Relaxed crystal structures

LaIr2B2 (Fddd), relaxed in PBE:
{"group": "Fddd", "origin": 1, "cell": {"a": 6.174, "b": 9.439, "c": 10.619}, "sites": [["La", "8a", 0, 0, 0], ["Ir", "16g", 0, 0, 0.369], ["B", "16f", 0, 0.3222, 0]]}

ThIr2B2 (Fddd), relaxed in PBE:
{"group": "Fddd", "origin": 1, "cell": {"a": 6.015, "b": 9.451, "c": 10.713}, "sites": [["Th", "8a", 0, 0, 0], ["Ir", "16g", 0, 0, 0.3714], ["B", "16f", 0, 0.3188, 0]]}

BaIr4B4 (P42/n), relaxed in PBE:
{"group": "P4_2/n", "origin": 2, "cell": {"a": 7.877, "c": 3.944}, "sites": [["Ba", "2b", 0.25, 0.25, 0.75], ["Ir", "8g", 0.5962, 0.14, 0.1502], ["B", "8g", 0.5909, 0.0302, 0.6481]]}

AcIr2B2 (Fddd), relaxed in PBE:
{"group": "Fddd", "origin": 1, "cell": {"a": 6.213, "b": 9.594, "c": 10.778}, "sites": [["Ac", "8a", 0, 0, 0], ["Ir", "16g", 0, 0, 0.3694], ["B", "16f", 0, 0.3252, 0]]}

Ac2Ir5B4 (Fmmm), relaxed in PBE:
{"group": "Fmmm", "cell": {"a": 5.621, "b": 10.362, "c": 11.462}, "sites": [["Ac", "8i", 0, 0, 0.1449], ["Ir", "4b", 0, 0, 0.5], ["Ir", "8e", 0.25, 0.25, 0], ["Ir", "8f", 0.25, 0.25, 0.25], ["B", "16m", 0, 0.3366, 0.1283]]}

BaIr6B2 (P4/mmm), relaxed in PBE:
{"group": "P4/mmm", "cell": {"a": 3.885, "c": 9.707}, "sites": [["Ba", "1a", 0, 0, 0], ["Ir", "4i", 0, 0.5, 0.2989], ["Ir", "1b", 0, 0, 0.5], ["Ir", "1d", 0.5, 0.5, 0.5], ["B", "2h", 0.5, 0.5, 0.2073]]}

AcIr2B2 (I4/mmm), relaxed in PBE:
{"group": "I4/mmm", "cell": {"a": 3.923, "c": 10.797}, "sites": [["Ac", "2a", 0, 0, 0], ["Ir", "4d", 0, 0.5, 0.25], ["B", "4e", 0, 0, 0.333]]}

SrIr2B2 (I4/mmm), relaxed in PBE:
{"group": "I4/mmm", "cell": {"a": 3.935, "c": 10.658}, "sites": [["Sr", "2a", 0, 0, 0], ["Ir", "4d", 0, 0.5, 0.25], ["B", "4e", 0, 0, 0.3259]]}

Ce2Ir5B2 (R-3m), relaxed in PBE:
{"group": "R-3m", "cell": {"a": 5.505, "c": 31.679}, "sites": [["Ce", "6c", 0, 0, 0.0512], ["Ce", "6c", 0, 0, 0.1523], ["Ir", "3b", 0, 0, 0.5], ["Ir", "9e", 0.5, 0, 0], ["Ir", "18h", 0.4975, 0.5025, 0.0958], ["B", "6c", 0, 0, 0.2834], ["B", "6c", 0, 0, 0.3824]]}

AcIr2B2 (P6222), relaxed in PBE:
{"group": "P6_222", "cell": {"a": 5.785, "c": 8.32}, "sites": [["Ac", "3c", 0.5, 0, 0], ["Ir", "3b", 0, 0, 0.5], ["Ir", "3d", 0.5, 0, 0.5], ["B", "6i", 0.1707, 0.3414, 0]]}
